Relaxed surfaces of Au2Cr3Ir2 (P4/mmm)

Miller indices refer to the conventional cell with roughly a = 2.8 Å, c = 27.0 Å. A slab's termination, or an adsorbate's site, needn't be the most stable one. Unless it was free, the lattice is the bulk crystal's, which may come from another functional.

A (001) slab (8 Au, 12 Cr and 8 Ir atoms), relaxed in r2SCAN with the first 18 atoms held:
28
Lattice="3.9171 0 0 0 3.9171 0 0 0 39.1214" pbc="T T F"
Cr 1.959 0 11.448
Cr 0 1.959 11.448
Ir 0 0 13.247
Ir 1.959 1.959 13.247
Cr 1.959 0 15.064
Cr 0 1.959 15.064
Ir 0 0 16.873
Ir 1.959 1.959 16.873
Cr 1.959 0 18.676
Cr 0 1.959 18.676
Au 0 0 20.707
Au 1.959 1.959 20.707
Cr 1.959 0 22.737
Cr 0 1.959 22.737
Ir 0 0 24.54
Ir 1.959 1.959 24.54
Cr 1.959 0 26.349
Cr 0 1.959 26.349
Au 1.959 0 7.194
Au 0 1.959 7.194
Au 0 0 9.459
Au 1.959 1.959 9.459
Ir 0 0 28.163
Ir 1.959 1.959 28.163
Cr 1.959 0 29.966
Cr 0 1.959 29.966
Au 0 0 31.932
Au 1.959 1.959 31.932

A (001) slab (24 Au, 36 Cr and 24 Ir atoms), relaxed in r2SCAN with the first 54 atoms held:
84
Lattice="5.5396 0 0 2.7698 8.3095 0 0 0 39.1214" pbc="T T F"
Cr 1.385 1.385 11.448
Cr 4.155 1.385 11.448
Cr 1.385 4.155 11.448
Cr 4.155 4.155 11.448
Cr 4.155 6.925 11.448
Cr 6.925 6.925 11.448
Ir 0 0 13.247
Ir 2.77 0 13.247
Ir 2.77 2.77 13.247
Ir 5.54 2.77 13.247
Ir 2.77 5.54 13.247
Ir 5.54 5.54 13.247
Cr 1.385 1.385 15.064
Cr 4.155 1.385 15.064
Cr 1.385 4.155 15.064
Cr 4.155 4.155 15.064
Cr 4.155 6.925 15.064
Cr 6.925 6.925 15.064
Ir 0 0 16.873
Ir 2.77 0 16.873
Ir 2.77 2.77 16.873
Ir 5.54 2.77 16.873
Ir 2.77 5.54 16.873
Ir 5.54 5.54 16.873
Cr 1.385 1.385 18.676
Cr 4.155 1.385 18.676
Cr 1.385 4.155 18.676
Cr 4.155 4.155 18.676
Cr 4.155 6.925 18.676
Cr 6.925 6.925 18.676
Au 0 0 20.707
Au 2.77 0 20.707
Au 2.77 2.77 20.707
Au 5.54 2.77 20.707
Au 2.77 5.54 20.707
Au 5.54 5.54 20.707
Cr 1.385 1.385 22.737
Cr 4.155 1.385 22.737
Cr 1.385 4.155 22.737
Cr 4.155 4.155 22.737
Cr 4.155 6.925 22.737
Cr 6.925 6.925 22.737
Ir 0 0 24.54
Ir 2.77 0 24.54
Ir 2.77 2.77 24.54
Ir 5.54 2.77 24.54
Ir 2.77 5.54 24.54
Ir 5.54 5.54 24.54
Cr 1.385 1.385 26.349
Cr 4.155 1.385 26.349
Cr 1.385 4.155 26.349
Cr 4.155 4.155 26.349
Cr 4.155 6.925 26.349
Cr 6.925 6.925 26.349
Au 2.77 4.155 6.945
Au 5.54 4.155 6.945
Au 1.385 1.533 7.206
Au 4.155 1.533 7.206
Au 4.155 6.776 7.206
Au 6.925 6.776 7.206
Au 0 0 9.4
Au 2.77 0 9.4
Au 2.77 2.773 9.49
Au 5.54 2.773 9.49
Au 2.77 5.536 9.49
Au 5.54 5.536 9.49
Ir 0 0 28.164
Ir 2.77 0 28.164
Ir 2.77 2.77 28.164
Ir 5.54 2.77 28.164
Ir 2.77 5.539 28.164
Ir 5.54 5.539 28.164
Cr 1.385 1.385 29.968
Cr 4.155 1.385 29.968
Cr 1.385 4.155 29.968
Cr 4.155 4.155 29.968
Cr 4.155 6.925 29.968
Cr 6.925 6.924 29.968
Au 0 0 31.932
Au 2.77 0 31.932
Au 2.77 2.77 31.932
Au 5.54 2.77 31.932
Au 2.77 5.54 31.932
Au 5.54 5.54 31.932

A (001) slab (8 Au, 12 Cr and 8 Ir atoms), relaxed in RPBE with the first 20 atoms held:
28
Lattice="3.9326 0 0 0 3.9326 0 0 0 39.4199" pbc="T T F"
Ir 0 0 11.015
Ir 1.966 1.966 11.015
Cr 1.966 0 12.828
Cr 0 1.966 12.828
Ir 0 0 14.627
Ir 1.966 1.966 14.627
Cr 1.966 0 16.451
Cr 0 1.966 16.451
Au 0 0 18.523
Au 1.966 1.966 18.523
Cr 1.966 0 20.595
Cr 0 1.966 20.595
Ir 0 0 22.418
Ir 1.966 1.966 22.418
Cr 1.966 0 24.217
Cr 0 1.966 24.217
Ir 0 0 26.031
Ir 1.966 1.966 26.031
Cr 1.966 0 27.849
Cr 0 1.966 27.849
Au 0 0 7.177
Au 1.966 1.966 7.177
Cr 1.966 0 9.189
Cr 0 1.966 9.189
Au 0 0 29.88
Au 1.966 1.966 29.88
Au 1.966 0 32.232
Au 0 1.966 32.232

A (001) slab with CO added as an adsorbate (16 Au, 1 C, 24 Cr, 16 Ir and 1 O atoms), relaxed in RPBE with the first 48 atoms held:
58
Lattice="3.9326 3.9326 0 -3.9326 3.9326 0 0 0 39.4199" pbc="T T F"
Au 0 1.966 5.938
Au -1.966 3.933 5.938
Au 1.966 3.933 5.938
Au 0 5.899 5.938
Au 0 0 8.29
Au -1.966 1.966 8.29
Au 1.966 1.966 8.29
Au 0 3.933 8.29
Cr 0 1.966 10.321
Cr -1.966 3.933 10.321
Cr 1.966 3.933 10.321
Cr 0 5.899 10.321
Ir 0 0 12.139
Ir -1.966 1.966 12.139
Ir 1.966 1.966 12.139
Ir 0 3.933 12.139
Cr 0 1.966 13.953
Cr -1.966 3.933 13.953
Cr 1.966 3.933 13.953
Cr 0 5.899 13.953
Ir 0 0 15.751
Ir -1.966 1.966 15.751
Ir 1.966 1.966 15.751
Ir 0 3.933 15.751
Cr 0 1.966 17.575
Cr -1.966 3.933 17.575
Cr 1.966 3.933 17.575
Cr 0 5.899 17.575
Au 0 0 19.647
Au -1.966 1.966 19.647
Au 1.966 1.966 19.647
Au 0 3.933 19.647
Cr 0 1.966 21.719
Cr -1.966 3.933 21.719
Cr 1.966 3.933 21.719
Cr 0 5.899 21.719
Ir 0 0 23.543
Ir -1.966 1.966 23.543
Ir 1.966 1.966 23.543
Ir 0 3.933 23.543
Cr 0 1.966 25.341
Cr -1.966 3.933 25.341
Cr 1.966 3.933 25.341
Cr 0 5.899 25.341
Ir 0 0 27.155
Ir -1.966 1.966 27.155
Ir 1.966 1.966 27.155
Ir 0 3.933 27.155
Cr 0 1.919 28.982
Cr -2.013 3.932 28.982
Cr 2.013 3.932 28.982
Cr 0 5.945 28.982
Au -1.964 1.964 30.941
Au 1.964 1.964 30.941
Au 0 3.932 30.945
Au 0 7.861 31.239
C 0 7.814 33.289
O 0 7.747 34.438

A (001) slab with CO added as an adsorbate (16 Au, 1 C, 24 Cr, 16 Ir and 1 O atoms), relaxed in RPBE with the first 48 atoms held:
58
Lattice="3.9326 3.9326 0 -3.9326 3.9326 0 0 0 39.4199" pbc="T T F"
Au 0 1.966 5.938
Au -1.966 3.933 5.938
Au 1.966 3.933 5.938
Au 0 5.899 5.938
Au 0 0 8.29
Au -1.966 1.966 8.29
Au 1.966 1.966 8.29
Au 0 3.933 8.29
Cr 0 1.966 10.321
Cr -1.966 3.933 10.321
Cr 1.966 3.933 10.321
Cr 0 5.899 10.321
Ir 0 0 12.139
Ir -1.966 1.966 12.139
Ir 1.966 1.966 12.139
Ir 0 3.933 12.139
Cr 0 1.966 13.953
Cr -1.966 3.933 13.953
Cr 1.966 3.933 13.953
Cr 0 5.899 13.953
Ir 0 0 15.751
Ir -1.966 1.966 15.751
Ir 1.966 1.966 15.751
Ir 0 3.933 15.751
Cr 0 1.966 17.575
Cr -1.966 3.933 17.575
Cr 1.966 3.933 17.575
Cr 0 5.899 17.575
Au 0 0 19.647
Au -1.966 1.966 19.647
Au 1.966 1.966 19.647
Au 0 3.933 19.647
Cr 0 1.966 21.719
Cr -1.966 3.933 21.719
Cr 1.966 3.933 21.719
Cr 0 5.899 21.719
Ir 0 0 23.543
Ir -1.966 1.966 23.543
Ir 1.966 1.966 23.543
Ir 0 3.933 23.543
Cr 0 1.966 25.341
Cr -1.966 3.933 25.341
Cr 1.966 3.933 25.341
Cr 0 5.899 25.341
Ir 0 0 27.155
Ir -1.966 1.966 27.155
Ir 1.966 1.966 27.155
Ir 0 3.933 27.155
Cr 0 1.966 28.981
Cr -1.967 3.933 28.981
Cr 1.967 3.932 28.981
Cr 0 5.899 28.981
Au 0 0 30.998
Au -1.966 1.966 30.997
Au 1.966 1.966 30.998
Au 0 3.933 30.997
C 0.232 1.735 35.508
O -0.458 2.424 36.099

A (001) slab (16 Au, 24 Cr and 16 Ir atoms), relaxed in RPBE with the first 48 atoms held:
56
Lattice="3.9326 3.9326 0 -3.9326 3.9326 0 0 0 39.4199" pbc="T T F"
Au 0 1.966 5.938
Au -1.966 3.933 5.938
Au 1.966 3.933 5.938
Au 0 5.899 5.938
Au 0 0 8.29
Au -1.966 1.966 8.29
Au 1.966 1.966 8.29
Au 0 3.933 8.29
Cr 0 1.966 10.321
Cr -1.966 3.933 10.321
Cr 1.966 3.933 10.321
Cr 0 5.899 10.321
Ir 0 0 12.139
Ir -1.966 1.966 12.139
Ir 1.966 1.966 12.139
Ir 0 3.933 12.139
Cr 0 1.966 13.953
Cr -1.966 3.933 13.953
Cr 1.966 3.933 13.953
Cr 0 5.899 13.953
Ir 0 0 15.751
Ir -1.966 1.966 15.751
Ir 1.966 1.966 15.751
Ir 0 3.933 15.751
Cr 0 1.966 17.575
Cr -1.966 3.933 17.575
Cr 1.966 3.933 17.575
Cr 0 5.899 17.575
Au 0 0 19.647
Au -1.966 1.966 19.647
Au 1.966 1.966 19.647
Au 0 3.933 19.647
Cr 0 1.966 21.719
Cr -1.966 3.933 21.719
Cr 1.966 3.933 21.719
Cr 0 5.899 21.719
Ir 0 0 23.543
Ir -1.966 1.966 23.543
Ir 1.966 1.966 23.543
Ir 0 3.933 23.543
Cr 0 1.966 25.341
Cr -1.966 3.933 25.341
Cr 1.966 3.933 25.341
Cr 0 5.899 25.341
Ir 0 0 27.155
Ir -1.966 1.966 27.155
Ir 1.966 1.966 27.155
Ir 0 3.933 27.155
Cr 0 1.958 28.984
Cr -1.968 3.927 28.984
Cr 1.968 3.927 28.984
Cr 0 5.895 28.983
Au 0 3.925 30.997
Au -1.967 5.891 31.001
Au 1.967 5.891 31.001
Au 0 7.856 31.004
